Relaxed structures: Fm-3m KCl(100) on F-43m InAs(110)

4 cells of KCl(100) on 3 of InAs(110), with [001] along [001]; the film is strained by +3.5% and −2.5% in the plane and +0.2% along its normal. The learned potential PET-MAD placed the film on the substrate, for up to three pairs of terminations. DFT then relaxed up to 6 Å on each side of the interface, with the rest of the substrate held and the rest of the film rigid, and the same atoms of each slab alone.

The interface (33 As, 24 Cl, 33 In and 24 K atoms), relaxed in r2SCAN+rVV10:
114
Lattice="0 6.0877 0 -12.914 0 0 0 0 56" pbc="T T F"
As -10.756 1.722 7.605
As -6.452 1.722 7.605
As -2.147 1.722 7.605
In -12.911 0.433 8.337
In -8.607 0.433 8.337
In -4.302 0.433 8.337
In -10.752 3.034 9.916
In -6.447 3.034 9.916
In -2.143 3.034 9.916
As -12.905 4.554 10.039
As -8.6 4.554 10.039
As -4.296 4.554 10.039
As -10.758 1.553 12.132
As -6.453 1.553 12.132
As -2.148 1.553 12.132
In -12.911 0.021 12.191
In -8.606 0.021 12.191
In -4.301 0.021 12.191
In -10.762 3.044 14.308
In -6.457 3.044 14.308
In -2.152 3.044 14.308
As -8.609 4.566 14.308
As -4.305 4.566 14.308
As 0 4.566 14.308
In -8.609 0 16.46
In -4.305 0 16.46
In 0 0 16.46
As -10.762 1.522 16.46
As -6.457 1.522 16.46
As -2.152 1.522 16.46
In -10.762 3.044 18.613
In -6.457 3.044 18.613
In -2.152 3.044 18.613
As -8.609 4.566 18.613
As -4.305 4.566 18.613
As 0 4.566 18.613
In -8.609 0 20.765
In -4.305 0 20.765
In 0 0 20.765
As -10.762 1.522 20.765
As -6.457 1.522 20.765
As -2.152 1.522 20.765
In -10.762 3.044 22.918
In -6.457 3.044 22.918
In -2.152 3.044 22.918
As -8.609 4.566 22.918
As -4.305 4.566 22.918
As 0 4.566 22.918
In -12.907 0.028 25.03
In -4.315 0.028 25.03
As -10.748 1.541 25.086
As -6.474 1.54 25.085
As -2.154 1.547 25.082
In -8.612 6.068 25.087
As -12.89 4.545 27.162
As -4.338 4.546 27.163
In -10.737 2.995 27.31
In -6.492 2.995 27.308
In -2.157 3.073 27.261
As -8.614 4.554 27.272
In -4.308 0.438 28.838
In -0.008 0.437 28.838
In -8.616 0.286 29.183
As -2.158 1.727 29.536
As -10.788 1.711 29.612
As -6.442 1.711 29.61
Cl -8.613 5.561 31.81
K -8.612 2.581 32.518
K -11.915 5.78 32.715
K -5.321 5.775 32.716
K -2.158 2.696 32.814
Cl -2.161 5.724 32.793
Cl -11.848 2.745 32.969
Cl -5.382 2.741 32.969
Cl -8.613 2.654 35.773
K -11.852 2.697 35.948
K -5.368 2.695 35.947
Cl -2.155 2.684 35.945
Cl -11.78 5.742 35.877
K -8.612 5.698 35.913
Cl -5.448 5.74 35.876
K -2.152 5.728 35.876
Cl -11.841 2.672 39.017
K -8.613 2.672 39.017
Cl -5.384 2.672 39.017
K -2.156 2.672 39.017
K -11.841 5.715 39.017
Cl -8.613 5.715 39.017
K -5.384 5.715 39.017
Cl -2.156 5.715 39.017
K -11.841 2.672 42.143
Cl -8.613 2.672 42.143
K -5.384 2.672 42.143
Cl -2.156 2.672 42.143
Cl -11.841 5.715 42.143
K -8.613 5.715 42.143
Cl -5.384 5.715 42.143
K -2.156 5.715 42.143
Cl -11.848 2.672 45.269
K -8.6 2.68 45.271
Cl -5.391 2.672 45.269
K -2.143 2.68 45.271
K -11.828 5.723 45.271
Cl -8.619 5.716 45.269
K -5.371 5.723 45.271
Cl -2.162 5.716 45.269
K -11.838 2.672 48.372
Cl -8.611 2.671 48.39
K -5.381 2.672 48.372
Cl -2.154 2.671 48.39
Cl -11.839 5.714 48.39
K -8.61 5.716 48.372
Cl -5.382 5.714 48.39
K -2.153 5.716 48.372

The strained slab of Fm-3m KCl(100) alone (24 Cl and 24 K atoms), relaxed in r2SCAN+rVV10:
48
Lattice="0 6.0877 0 -12.914 0 0 0 0 28.8" pbc="T T F"
Cl -11.828 2.665 6.595
K -8.595 2.669 6.625
Cl -5.369 2.665 6.596
K -2.138 2.663 6.625
K -11.824 5.71 6.625
Cl -8.601 5.713 6.593
K -5.363 5.711 6.622
Cl -2.144 5.708 6.595
K -11.828 2.658 9.708
Cl -8.602 2.667 9.711
K -5.375 2.663 9.708
Cl -2.147 2.665 9.713
Cl -11.827 5.703 9.711
K -8.589 5.713 9.705
Cl -5.375 5.705 9.711
K -2.14 5.711 9.709
Cl -11.841 2.664 12.833
K -8.612 2.664 12.833
Cl -5.384 2.664 12.833
K -2.155 2.664 12.833
K -11.841 5.708 12.833
Cl -8.612 5.708 12.833
K -5.384 5.708 12.833
Cl -2.155 5.708 12.833
K -11.841 2.664 15.959
Cl -8.612 2.664 15.959
K -5.384 2.664 15.959
Cl -2.155 2.664 15.959
Cl -11.841 5.708 15.959
K -8.612 5.708 15.959
Cl -5.384 5.708 15.959
K -2.155 5.708 15.959
Cl -11.847 2.665 19.085
K -8.599 2.673 19.087
Cl -5.39 2.665 19.085
K -2.142 2.673 19.087
K -11.828 5.716 19.087
Cl -8.618 5.709 19.085
K -5.371 5.716 19.087
Cl -2.161 5.709 19.085
K -11.838 2.665 22.189
Cl -8.61 2.663 22.207
K -5.381 2.665 22.189
Cl -2.153 2.663 22.207
Cl -11.839 5.707 22.207
K -8.609 5.709 22.189
Cl -5.382 5.707 22.207
K -2.152 5.709 22.189
